Relaxed structures: Fm-3m Al(111) on R-3m GeSb2Te4(0001)

7 cells of Al(111) on 3 of GeSb2Te4(0001), with [12-3] along [10-10]; the film is strained by −0.9% and −0.9% in the plane and +0.8% along its normal. The learned potential PET-MAD placed the film on the substrate, for up to three pairs of terminations. DFT then relaxed up to 6 Å on each side of the interface, with the rest of the substrate held and the rest of the film rigid, and the same atoms of each slab alone.

The interface (Al42Ge6Sb12Te24), relaxed in r2SCAN+rVV10:
84
Lattice="0 7.3783 0 -6.3898 -3.6891 0 0 0 51.84" pbc="T T F"
Te -6.388 -1.229 6.515
Te -2.128 -1.229 6.515
Te -4.258 2.46 6.515
Sb -6.384 1.232 8.214
Sb -2.124 1.232 8.214
Sb -4.254 4.921 8.214
Te -6.388 -3.687 10.225
Te -4.258 0.002 10.225
Te -2.129 3.691 10.225
Ge -2.13 -1.23 11.881
Ge -4.26 2.459 11.881
Ge 0 2.459 11.881
Te -4.26 -2.459 13.57
Te -2.13 1.23 13.57
Te 0 4.919 13.57
Sb -4.26 0 15.579
Sb 0 0 15.579
Sb -2.13 3.689 15.579
Te -2.13 -1.23 17.279
Te -4.26 2.459 17.279
Te 0 2.459 17.279
Te -4.26 -2.459 20.234
Te -2.13 1.23 20.234
Te 0 4.919 20.234
Sb -4.26 0 21.934
Sb 0 0 21.934
Sb -2.13 3.689 21.934
Te -2.13 -1.23 23.942
Te -4.26 2.459 23.942
Te 0 2.459 23.942
Ge -4.26 -2.459 25.631
Ge -2.13 1.23 25.631
Ge 0 4.919 25.631
Te -6.38 -3.675 27.298
Te -4.26 -0.01 27.295
Te -2.146 3.698 27.298
Sb -2.092 -1.205 29.27
Sb -4.279 2.415 29.274
Sb -0.049 2.494 29.275
Te -4.264 -2.453 30.917
Te -2.133 1.235 31.12
Te -0.004 4.927 31.184
Al -4.283 -2.449 33.781
Al -2.457 -0.354 33.846
Al -5.182 0.171 33.85
Al -0.619 1.773 33.854
Al -3.382 2.299 33.853
Al -6.103 2.836 33.851
Al -1.566 4.397 33.856
Al -5.814 -2.989 36.194
Al -3.988 -0.889 36.192
Al -2.163 1.224 36.18
Al -4.9 1.749 36.193
Al -0.336 3.331 36.191
Al -3.079 3.861 36.195
Al -1.252 5.97 36.194
Al -5.52 -1.42 38.529
Al -0.956 0.161 38.529
Al -3.694 0.688 38.529
Al -1.869 2.796 38.529
Al -4.607 3.323 38.529
Al -0.043 4.904 38.529
Al -2.781 5.431 38.529
Al -4.303 -2.474 40.845
Al -2.477 -0.366 40.845
Al -5.216 0.161 40.845
Al -0.651 1.742 40.845
Al -3.39 2.269 40.845
Al -6.128 2.796 40.845
Al -1.564 4.377 40.845
Al -5.823 -3.004 43.154
Al -3.997 -0.896 43.154
Al -2.171 1.212 43.154
Al -4.91 1.739 43.154
Al -0.346 3.32 43.154
Al -3.084 3.847 43.154
Al -1.259 5.955 43.154
Al -5.523 -1.427 45.484
Al -0.959 0.154 45.484
Al -3.698 0.681 45.484
Al -1.872 2.789 45.484
Al -4.611 3.316 45.484
Al -0.046 4.897 45.484
Al -2.785 5.424 45.484

The strained slab of Fm-3m Al(111) alone (Al42), relaxed in r2SCAN+rVV10:
42
Lattice="0 7.3783 0 -6.3898 -3.6891 0 0 0 25.6" pbc="T T F"
Al -4.282 -2.437 6.965
Al -2.456 -0.329 6.965
Al -5.195 0.198 6.965
Al -0.631 1.779 6.965
Al -3.369 2.306 6.965
Al -6.108 2.833 6.965
Al -1.543 4.414 6.965
Al -5.809 -2.983 9.309
Al -3.983 -0.875 9.309
Al -2.157 1.233 9.309
Al -4.896 1.76 9.309
Al -0.332 3.341 9.309
Al -3.07 3.868 9.309
Al -1.244 5.976 9.309
Al -5.511 -1.403 11.643
Al -0.947 0.178 11.643
Al -3.686 0.705 11.643
Al -1.86 2.813 11.643
Al -4.599 3.34 11.643
Al -0.035 4.921 11.643
Al -2.773 5.448 11.643
Al -4.294 -2.457 13.958
Al -2.469 -0.349 13.958
Al -5.207 0.178 13.958
Al -0.643 1.759 13.958
Al -3.381 2.286 13.958
Al -6.12 2.813 13.958
Al -1.556 4.394 13.958
Al -5.814 -2.987 16.268
Al -3.989 -0.879 16.268
Al -2.163 1.229 16.268
Al -4.902 1.756 16.268
Al -0.337 3.337 16.268
Al -3.076 3.864 16.268
Al -1.25 5.972 16.268
Al -5.515 -1.41 18.597
Al -0.951 0.171 18.597
Al -3.689 0.698 18.597
Al -1.864 2.806 18.597
Al -4.602 3.333 18.597
Al -0.038 4.915 18.597
Al -2.776 5.441 18.597
